Relaxed surfaces of PbGe5O12 (P-31m)

Miller indices refer to the conventional cell with roughly a = 4.9 Å, c = 8.7 Å. A slab's termination, or an adsorbate's site, needn't be the most stable one. Unless it was free, the lattice is the bulk crystal's, which may come from another functional.

A (10-12) slab (30 Ge, 72 O and 6 Pb atoms), relaxed in r2SCAN with the first 36 atoms held:
108
Lattice="4.8635 0 0 0 12.1306 0 0 0 32.1491" pbc="T T F"
O 4.058 9.217 13.271
O 1.53 3.177 13.527
O 3.059 11.656 13.685
O 0.82 5.731 13.821
Ge 2.432 9.924 13.964
Ge 0 4.044 14.144
O 3.961 2.422 14.31
O 1.626 8.231 14.293
Pb 0 0.431 14.559
Ge 2.432 6.496 14.559
O 3.238 4.762 14.825
O 0.902 10.571 14.809
Ge 0 8.949 14.975
Ge 2.432 3.069 15.154
O 4.044 7.262 15.298
O 1.804 1.337 15.434
O 3.334 9.816 15.591
O 0.806 3.776 15.847
O 1.626 6.292 16.302
O 3.961 0.252 16.558
O 0.628 8.731 16.715
O 3.252 2.806 16.851
Ge 0 6.999 16.995
Ge 2.432 1.12 17.175
O 4.058 5.306 17.324
O 1.53 11.628 17.34
Ge 0 3.572 17.59
Pb 2.432 9.637 17.59
O 3.334 7.646 17.84
O 0.806 1.837 17.856
Ge 2.432 6.024 18.005
Ge 0 0.145 18.185
O 1.612 4.337 18.328
O 4.236 10.543 18.465
O 0.902 6.891 18.622
O 3.238 0.851 18.878
O 3.94 2.814 7.226
O 1.434 8.979 7.438
O 3.3 5.508 7.476
O 0.912 11.554 7.753
Ge 2.738 3.87 7.992
O 1.681 1.821 8.129
O 3.987 8.326 8.096
Ge 0.148 9.994 8.175
O 1.031 4.246 8.333
Ge 2.293 0.163 8.643
Pb 4.852 6.338 8.553
O 3.295 10.62 8.56
Ge 0.092 2.527 8.697
Ge 2.454 8.87 8.904
O 4 0.922 9.217
O 1.833 7.121 9.314
O 3.475 3.589 9.601
O 0.834 9.583 9.839
O 1.589 12.08 10.314
O 0.682 2.42 10.517
O 3.954 6.12 10.516
O 3.251 8.652 10.698
Ge 4.825 0.743 10.924
Ge 2.427 7.001 11.109
O 1.513 5.354 11.233
O 4.028 11.157 11.247
Pb 2.428 3.368 11.508
Ge 4.855 9.427 11.516
O 3.314 1.374 11.771
O 0.805 7.682 11.784
Ge 2.415 11.873 11.976
Ge 4.861 5.99 12.128
O 1.609 10.185 12.287
O 4.246 4.256 12.402
O 0.877 0.631 12.56
O 3.228 6.7 12.814
O 4.068 3.368 19.335
O 1.555 9.438 19.589
O 3.049 5.812 19.747
O 0.823 12.014 19.862
Ge 2.434 4.078 20.022
Ge 0.016 10.326 20.173
O 1.627 2.386 20.365
O 3.981 8.694 20.378
Ge 2.44 0.641 20.633
Pb 0.004 6.7 20.641
O 0.919 4.715 20.917
O 3.267 11.041 20.902
Ge 0.004 3.067 21.04
Ge 2.47 9.325 21.225
O 4.044 1.417 21.451
O 3.341 3.948 21.633
O 1.75 7.648 21.633
O 0.843 10.118 21.836
O 1.598 0.485 22.31
O 3.82 6.479 22.548
O 0.599 2.947 22.835
O 3.295 9.146 22.932
Ge 4.841 1.199 23.245
Ge 2.34 7.541 23.453
Ge 0.139 9.905 23.507
Pb 2.443 3.73 23.596
O 4 11.579 23.589
O 1.401 5.822 23.816
Ge 2.284 0.074 23.974
O 0.75 8.247 24.02
O 3.308 1.742 24.053
Ge 4.557 6.198 24.157
O 1.52 10.645 24.396
O 0.998 1.089 24.711
O 3.995 4.56 24.673
O 3.356 7.254 24.923
